Relaxed point defects in Bi6MoO12 (R-3)

Each is one defect in a periodic cell, named by the atoms that it adds and removes. Nearby atoms may have rearranged, and its site needn't be the most stable one. Unless it was free, the lattice is the bulk crystal's, which may come from another functional.

One interstitial As atom (AsBi24Mo4O48, charge -3), loosely relaxed in r2SCAN:
77
Lattice="-5.2037 9.0131 0 5.2037 9.0131 0 0 6.0087 -12.4721" pbc="T T T"
Bi 0.774 9.801 -12.433
Bi -2.227 12.462 -12.364
Bi 1.537 13.748 -12.403
Mo 5.188 14.987 -12.413
O -1.231 10.555 -12.019
O 1.918 11.616 -12.019
O -0.619 13.898 -12.032
O 3.432 15.518 -11.839
O -3.745 16.186 -11.616
O 0.433 22.25 -11.637
O -1.166 16.936 -10.435
O 1.541 17.478 -10.414
O -0.373 19.59 -10.444
As -0.173 6.166 -9.861
O -1.827 12.54 -9.913
O 1.362 13.349 -9.858
O 0.486 9.954 -9.768
Bi -1.606 10.309 -9.445
Bi 2.253 11.466 -9.43
Bi -0.678 14.254 -9.422
Bi 1.772 7.872 -9.331
Mo -0.015 18.07 -9.315
Bi -4.436 12.804 -9.201
Bi 2.559 15.607 -9.101
O -2.722 14.841 -8.623
O 3.859 12.743 -8.534
O -1.548 8.327 -8.421
O 1.108 19.193 -8.281
O 0.343 16.583 -8.18
O -1.561 18.445 -8.242
O -1.133 10.9 -7.316
O 1.564 11.622 -7.292
O -0.41 13.602 -7.286
O 1.199 7.556 -6.905
O -4.536 13.253 -6.832
O 3.274 15.274 -6.83
Bi -0.882 8.239 -6.366
Bi 3.674 13.108 -6.391
Bi -2.885 14.693 -6.402
Mo -0.01 12.018 -6.195
Bi 2.908 9.46 -6.128
Bi -3.668 10.754 -6.142
Bi 0.717 15.82 -6.059
O -3.292 8.637 -5.785
O 4.583 10.832 -5.793
O -1.317 16.556 -5.754
O 0.473 10.519 -5.146
O -1.565 12.363 -5.147
O 1.07 13.204 -5.122
O 1.577 5.679 -4.152
O -1.063 4.855 -4.133
O -0.439 7.537 -4.113
O -3.917 10.467 -3.724
O 0.622 16.196 -3.703
O 3.323 9.376 -3.634
Mo 0.004 6.002 -3.167
Bi -2.927 8.57 -3.167
Bi 4.482 11.193 -3.156
Bi -1.562 16.258 -3.156
Bi 0.789 9.798 -2.951
Bi -2.269 12.432 -2.978
Bi 1.522 13.768 -2.97
O -0.64 13.864 -2.655
O -1.279 10.488 -2.636
O 1.974 11.66 -2.64
O 0.547 4.436 -2.033
O -1.501 6.372 -1.981
O 1.204 7.254 -2.043
O -0.313 1.608 -1.127
O 4.127 7.746 -1.122
O -3.582 8.614 -1.136
O 0.74 10.153 -0.628
O -1.93 12.343 -0.604
O 1.241 13.496 -0.59
Bi -1.589 10.231 -0.097
Bi 2.315 11.536 -0.09
Bi -0.736 14.265 -0.094

One interstitial As atom (AsBi24Mo4O48, charge -1), loosely relaxed in r2SCAN:
77
Lattice="-5.2037 9.0131 0 5.2037 9.0131 0 0 6.0087 -12.4721" pbc="T T T"
Mo 0.047 6.099 -12.47
Bi 0.761 9.811 -12.404
Bi -2.225 12.419 -12.352
Bi 1.523 13.929 -12.389
O -1.313 10.464 -12.038
O -0.644 13.915 -11.991
O 1.7 11.783 -11.804
O 3.774 15.463 -11.38
O 0.574 22.537 -11.437
O -3.998 16.244 -11.328
O -0.314 19.023 -10.713
O 1.752 17.441 -10.468
O -1.054 16.526 -10.318
O 1.441 14.21 -10.193
O 0.577 9.95 -9.975
O -1.914 12.308 -9.976
Bi 1.357 11.918 -9.477
Bi -0.774 14.387 -9.476
Mo 0.218 17.811 -9.471
Bi -1.621 10.188 -9.399
Bi 1.605 7.927 -9.25
Bi -4.279 12.988 -9.333
Bi 3.015 15.568 -9.234
O 4.2 13.87 -8.792
O -3.094 14.791 -8.783
O -0.491 7.951 -8.653
As 3.813 11.362 -8.689
O -1.455 18.527 -8.376
O 1.212 18.959 -8.389
O 0.438 16.285 -8.246
O -1.415 10.748 -7.281
O -0.39 13.42 -7.279
O 1.151 11.218 -7.215
O -4.449 13.222 -6.727
O 3.213 15.447 -6.685
O 1.338 7.533 -6.604
Bi 3.817 13.25 -6.433
Bi -0.737 8.236 -6.339
Bi -2.867 14.658 -6.285
Bi -3.602 10.825 -6.19
Mo -0.09 11.989 -6.143
Bi 0.877 15.861 -6.091
Bi 2.938 9.466 -6.003
O -3.305 8.696 -5.698
O -1.181 16.621 -5.652
O 4.511 10.964 -5.555
O -1.786 12.21 -5.178
O 0.293 10.349 -5.002
O 0.916 13.048 -5.013
O -1.038 4.62 -4.153
O 1.631 5.562 -4.195
O -0.474 7.363 -4.212
O 3.167 9.391 -3.668
O -3.87 10.61 -3.677
O 0.667 16.251 -3.551
Bi 4.458 11.354 -3.291
Bi -2.914 8.689 -3.194
Bi -1.486 16.312 -3.2
Mo 0.016 5.961 -3.128
Bi 0.733 9.837 -2.976
Bi -2.359 12.473 -3
Bi 1.469 13.814 -2.957
O 1.851 11.677 -2.587
O -1.309 10.53 -2.474
O -0.669 13.933 -2.491
O 0.566 4.27 -2.115
O -1.517 6.198 -2.024
O 1.099 6.997 -2.035
O 4.221 7.939 -1.105
O -3.505 8.796 -1.088
O -0.353 1.608 -1.025
O 1.243 13.512 -0.551
O -1.999 12.419 -0.491
O 0.634 10.234 -0.449
Bi 2.32 11.614 -0.206
Bi -1.556 10.251 -0.096
Bi -0.801 14.169 -0.074

One interstitial As atom (AsBi24Mo4O48, charge +1), loosely relaxed in r2SCAN:
77
Lattice="-5.2037 9.0131 0 5.2037 9.0131 0 0 6.0087 -12.4721" pbc="T T T"
Bi 0.806 9.769 -12.426
Mo 5.186 14.991 -12.43
Bi 1.55 13.763 -12.339
O -0.606 13.899 -12.051
O 1.894 11.629 -11.971
O -1.198 10.563 -11.89
O 0.305 22.372 -11.585
O -4.066 15.994 -11.363
O 3.652 15.37 -11.317
O -1.224 16.876 -10.459
O -0.713 19.635 -10.478
O 1.373 17.79 -10.423
O 1.457 13.542 -9.994
Bi 1.128 20.805 -9.999
O 0.799 10.081 -9.778
O -1.651 12.391 -9.691
Bi -1.281 10.238 -9.474
Bi 2.393 11.594 -9.43
Bi -0.68 14.219 -9.388
Bi 2.789 15.513 -9.284
Mo -0.199 17.865 -9.337
Bi 1.458 7.694 -9.157
As 0.38 4.987 -8.669
O -0.789 7.941 -8.68
O 3.798 13.622 -8.738
O -2.601 14.857 -8.481
O 0.398 16.533 -8.268
O -1.702 18.327 -8.293
O 0.845 19.35 -8.285
O -0.899 10.851 -7.303
O -0.27 13.581 -7.276
O 1.733 11.678 -7.228
O 0.568 4.564 -6.934
O 1.232 7.513 -6.741
O 3.133 15.424 -6.675
Bi -0.841 8.17 -6.339
Bi -2.726 14.739 -6.292
Bi -3.839 10.834 -6.211
Mo 0.054 12.016 -6.238
Bi 2.841 9.517 -6.084
Bi 3.434 13.265 -6.144
Bi 0.761 15.886 -6.027
O -3.381 8.783 -5.853
O -1.336 16.571 -5.759
O 4.493 10.961 -5.724
O 1.29 13.304 -5.157
O 0.639 10.56 -5.064
O -1.356 12.396 -5.108
O 1.476 5.455 -4.151
O -0.47 7.373 -4.218
O -1.197 4.677 -4.063
O 3.214 9.393 -3.674
O -3.953 10.531 -3.684
O 0.583 16.264 -3.693
Bi -2.971 8.658 -3.206
Bi -1.554 16.317 -3.198
Mo 0.03 5.961 -3.143
Bi 4.439 11.264 -3.112
Bi 0.822 9.878 -2.979
Bi -2.301 12.43 -3.02
Bi 1.524 13.821 -2.992
O -1.294 10.474 -2.578
O -0.684 13.879 -2.624
O 1.911 11.696 -2.512
O 0.447 4.276 -2.022
O -1.632 6.269 -2.042
O 1.033 7.015 -2.003
O 4.019 7.88 -1.156
O -3.634 8.668 -1.147
O -0.478 1.525 -1.017
O -2 12.331 -0.618
O 0.612 10.243 -0.483
O 1.214 13.546 -0.488
Bi -1.55 10.187 -0.197
Bi -0.905 14.228 -0.247
Bi 2.194 11.669 -0.06
Bi -2.154 6.446 -0.009

One interstitial As atom (AsBi24Mo4O48, charge +3), loosely relaxed in r2SCAN:
77
Lattice="-5.2037 9.0131 0 5.2037 9.0131 0 0 6.0087 -12.4721" pbc="T T T"
Mo -0.031 6.058 -12.459
Bi -2.179 12.427 -12.338
Bi 0.806 9.77 -12.189
Bi 1.592 13.896 -12.222
O -1.247 10.534 -11.971
O 1.931 11.687 -11.857
O -0.627 13.885 -11.916
O 0.439 22.638 -11.353
O 0.893 7.297 -11.332
O 3.452 15.43 -11.334
O -0.465 19.411 -10.464
O -1.1 16.702 -10.402
O 1.577 17.511 -10.377
O -1.975 12.4 -9.958
O 0.628 10.227 -9.86
O 1.342 13.632 -9.881
Bi -1.558 10.283 -9.451
Bi 2.237 11.665 -9.502
Bi -0.775 14.318 -9.461
Bi -4.347 12.881 -9.306
Bi 2.93 15.518 -9.257
Mo 0.002 18.021 -9.341
Bi 1.563 7.812 -9.233
O 4.002 13.569 -8.771
O -3.25 14.7 -8.816
O -0.627 7.952 -8.741
O 0.437 16.346 -8.269
O 1.112 19.096 -8.287
O -1.524 18.281 -8.243
O 1.401 11.806 -7.395
O -1.16 10.785 -7.344
O -0.644 13.609 -7.258
O 1.372 7.649 -6.824
O -4.43 13.063 -6.843
Bi -0.599 8.532 -6.48
Bi 3.856 12.978 -6.55
O -1.604 6.289 -6.439
Bi -2.909 14.597 -6.34
Bi -3.621 10.749 -6.156
Mo -0.029 12.116 -6.227
Bi 0.672 15.854 -6.183
Bi 2.959 9.409 -6.11
O 4.605 10.865 -5.838
O -3.31 8.593 -5.69
O -1.28 16.527 -5.667
O 0.368 10.433 -5.222
O -1.695 12.387 -5.195
O 0.948 13.104 -5.067
As -1.859 6.321 -4.667
O -0.993 4.805 -4.305
O -0.478 7.392 -4.283
O 1.608 5.627 -4.134
O 3.299 9.409 -3.666
O -4.002 10.555 -3.662
O 0.56 16.265 -3.448
Bi -3.059 8.692 -3.2
Bi 0.743 9.893 -3.054
Bi 4.356 11.213 -3.147
Bi -2.304 12.41 -3.062
Bi -1.524 16.323 -3.125
Mo 0.306 5.925 -2.828
Bi 1.375 13.786 -2.834
O -1.251 10.579 -2.597
O 1.869 11.665 -2.624
O -0.748 13.892 -2.52
O -1.379 6.254 -2.06
O 0.638 4.399 -1.96
O 1.221 7.182 -1.979
O -3.779 8.805 -1.078
O -0.608 1.623 -1.039
O 3.998 7.93 -0.994
O 0.658 10.147 -0.522
O 1.219 13.49 -0.52
O -1.935 12.362 -0.425
Bi -1.469 10.25 -0.072
Bi -0.84 14.185 -0.09
Bi 2.279 11.563 -0.028

One interstitial As atom (AsBi24Mo4O48, charge -2, atomic moments summing to 0.9 μB), loosely relaxed in r2SCAN:
77
Lattice="-5.2037 9.0131 0 5.2037 9.0131 0 0 6.0087 -12.4721" pbc="T T T"
Mo -5.161 15.088 -12.469
Bi 0.772 9.814 -12.4
Bi 1.531 13.93 -12.405
Bi -2.248 12.422 -12.336
O -1.296 10.48 -12.036
O -0.653 13.922 -11.978
O 1.688 11.786 -11.84
O 3.739 15.43 -11.383
O 0.544 22.481 -11.437
O -4.041 16.182 -11.327
O -0.271 18.948 -10.785
O -1.1 16.485 -10.358
O 1.923 17.534 -10.428
O 1.436 14.182 -10.193
O 0.728 9.877 -10.074
O -2.015 12.331 -10.024
Bi 1.323 11.879 -9.494
Bi -0.779 14.427 -9.519
Bi -1.654 10.191 -9.367
Mo 0.208 17.882 -9.43
Bi -4.288 12.974 -9.328
Bi 2.981 15.583 -9.262
Bi 1.6 7.915 -9.232
O 4.194 13.888 -8.765
O -3.104 14.754 -8.788
O -0.526 7.997 -8.658
As 3.788 11.379 -8.697
O -1.486 18.523 -8.369
O 1.351 19.018 -8.366
O 0.448 16.313 -8.25
O -0.36 13.413 -7.27
O -1.435 10.78 -7.215
O 1.129 11.177 -7.238
O -4.454 13.221 -6.702
O 1.321 7.518 -6.627
O 3.212 15.46 -6.643
Bi 3.808 13.273 -6.448
Bi -0.74 8.239 -6.323
Bi -2.863 14.655 -6.28
Bi -3.602 10.833 -6.196
Mo -0.087 11.986 -6.148
Bi 0.859 15.866 -6.098
Bi 2.922 9.47 -5.997
O -3.328 8.704 -5.681
O -1.2 16.616 -5.67
O 4.498 10.952 -5.551
O -1.747 12.236 -5.141
O 0.345 10.333 -5.005
O 0.947 13.041 -5.021
O -1.022 4.66 -4.169
O 1.664 5.588 -4.2
O -0.448 7.397 -4.212
O 3.184 9.388 -3.66
O -3.89 10.597 -3.623
O 0.657 16.246 -3.559
Bi 4.439 11.34 -3.291
Bi -2.931 8.677 -3.2
Bi -1.505 16.295 -3.18
Mo 0.015 5.968 -3.123
Bi 0.736 9.846 -2.97
Bi -2.354 12.469 -2.993
Bi 1.479 13.795 -2.96
O 1.859 11.678 -2.614
O -1.295 10.546 -2.51
O -0.66 13.922 -2.497
O 0.554 4.312 -2.129
O 1.139 7.02 -2.052
O -1.493 6.244 -2.035
O 4.164 7.873 -1.076
O -3.566 8.736 -1.095
O -0.392 1.548 -1.045
O 1.26 13.53 -0.563
O -1.996 12.422 -0.491
O 0.624 10.27 -0.415
Bi -1.537 10.259 -0.072
Bi 2.334 11.623 -0.119
Bi -0.788 14.182 -0.08

One interstitial As atom (AsBi24Mo4O48, atomic moments summing to 0.9 μB), loosely relaxed in r2SCAN:
77
Lattice="-5.2037 9.0131 0 5.2037 9.0131 0 0 6.0087 -12.4721" pbc="T T T"
Bi 0.733 9.775 -12.418
Bi 1.508 13.937 -12.388
Bi -2.269 12.401 -12.316
O -1.336 10.466 -12.026
O -0.664 13.87 -11.99
O 1.724 11.769 -11.8
O -4.636 13.643 -11.393
O 3.703 15.513 -11.415
O -4.051 16.344 -11.405
O 1.593 17.616 -10.478
O -1.076 16.582 -10.363
O -0.555 19.518 -10.351
O 1.398 14.223 -10.218
O 0.517 9.922 -10.008
O -1.967 12.305 -9.976
Bi 1.353 11.891 -9.541
Bi -0.802 14.37 -9.491
Bi -1.65 10.192 -9.384
Mo 0.187 17.731 -9.375
Bi 1.555 7.906 -9.304
Bi 3.012 15.529 -9.292
Bi -4.314 13.026 -9.244
O 4.049 13.746 -8.949
O -3.155 14.784 -8.884
As 3.839 11.089 -8.825
O -0.513 7.893 -8.653
O -1.526 18.382 -8.276
O 0.397 16.248 -8.231
O 1.221 18.998 -8.239
O -1.089 10.821 -7.344
O -0.295 13.475 -7.311
O 1.569 11.486 -7.135
O -4.524 13.272 -6.813
O 3.268 15.39 -6.655
O 1.349 7.515 -6.617
Bi -0.714 8.178 -6.351
Bi 3.767 13.285 -6.348
Bi -2.878 14.628 -6.266
Bi -3.695 10.753 -6.189
Mo 0.038 12.017 -6.214
Bi 0.846 15.807 -6.041
Bi 2.887 9.407 -5.926
O -3.31 8.669 -5.659
O 4.574 10.853 -5.661
O -1.228 16.505 -5.601
O 0.488 10.378 -5.061
O -1.561 12.272 -5.139
O 1.032 13.187 -5.044
O -1.034 4.659 -4.239
O 1.709 5.513 -4.2
O -0.404 7.363 -4.22
O -3.887 10.575 -3.65
O 3.212 9.377 -3.637
O 0.686 16.194 -3.576
Bi -2.912 8.672 -3.214
Bi 4.485 11.317 -3.237
Bi -1.499 16.264 -3.202
Mo 0.025 5.963 -3.093
Bi -2.318 12.47 -3.069
Bi 0.741 9.825 -3.002
Bi 1.47 13.818 -2.986
O -1.282 10.532 -2.516
O 1.84 11.672 -2.548
O -0.661 13.91 -2.502
O 0.5 4.263 -2.157
O 1.175 6.956 -2.067
O -1.465 6.228 -2.02
O -0.44 1.651 -1.065
O 4.195 7.94 -1.086
O -3.591 8.817 -1.12
O 0.625 10.189 -0.43
O -1.963 12.41 -0.413
O 1.171 13.489 -0.427
Bi 2.296 11.61 -0.234
Bi -1.563 10.251 -0.108
Bi -0.849 14.209 -0.074
Mo 0.027 0.078 -0.016

One interstitial As atom (AsBi24Mo4O48, charge +2, atomic moments summing to 0.8 μB), loosely relaxed in r2SCAN:
77
Lattice="-5.2037 9.0131 0 5.2037 9.0131 0 0 6.0087 -12.4721" pbc="T T T"
Bi 0.803 9.799 -12.443
Bi 1.542 13.803 -12.358
Mo -0.005 23.994 -12.415
O -0.616 13.92 -12
O -1.208 10.568 -11.889
O 1.866 11.669 -11.945
O 0.34 22.349 -11.575
O 3.64 15.319 -11.334
O -4.095 15.992 -11.304
O -0.762 19.656 -10.479
O -1.231 16.873 -10.439
O 1.347 17.843 -10.425
Bi 1.1 20.686 -10.079
O 1.395 13.612 -9.954
O 0.817 10.104 -9.777
O -1.637 12.328 -9.71
Bi -1.26 10.216 -9.489
Bi 2.384 11.651 -9.443
Bi -0.715 14.181 -9.402
Bi 2.843 15.497 -9.282
Mo -0.186 17.836 -9.295
Bi 1.572 7.822 -9.21
O -0.62 7.805 -8.745
O 3.822 13.601 -8.739
As -4.75 13.844 -8.645
O -2.889 14.758 -8.596
O 0.387 16.48 -8.274
O -1.689 18.34 -8.277
O 0.846 19.313 -8.283
O -0.906 10.849 -7.314
O -0.319 13.588 -7.279
O 1.715 11.707 -7.234
O 0.557 4.53 -6.907
O 1.277 7.53 -6.728
O 3.15 15.416 -6.7
Bi -0.804 8.143 -6.356
Mo 0.031 12.015 -6.254
Bi -2.735 14.756 -6.27
Bi -3.831 10.81 -6.184
Bi 2.846 9.527 -6.052
Bi 3.407 13.261 -6.13
Bi 0.772 15.872 -6.01
O -3.363 8.768 -5.837
O 4.499 10.968 -5.701
O -1.326 16.573 -5.748
O 0.639 10.579 -5.07
O -1.366 12.393 -5.111
O 1.279 13.335 -5.15
O 1.498 5.51 -4.194
O -0.467 7.391 -4.247
O -1.191 4.705 -4.057
O 3.224 9.401 -3.663
O -3.952 10.527 -3.682
O 0.597 16.253 -3.68
Mo 0.03 5.979 -3.154
Bi -2.961 8.654 -3.2
Bi -1.55 16.315 -3.186
Bi 4.449 11.253 -3.108
Bi 0.809 9.895 -2.987
Bi -2.304 12.432 -3.029
Bi 1.515 13.829 -2.998
O -1.298 10.488 -2.571
O -0.678 13.873 -2.62
O 1.897 11.709 -2.494
O -1.606 6.33 -2.052
O 0.464 4.325 -2.036
O 1.042 7.047 -2.02
O 4.03 7.862 -1.141
O -3.611 8.66 -1.119
O -0.444 1.501 -1.015
O -2.023 12.349 -0.626
O 0.601 10.245 -0.477
O 1.196 13.569 -0.426
Bi -0.929 14.257 -0.262
Bi -1.558 10.209 -0.191
Bi 2.179 11.68 -0.073
Bi -2.153 6.478 -0.025
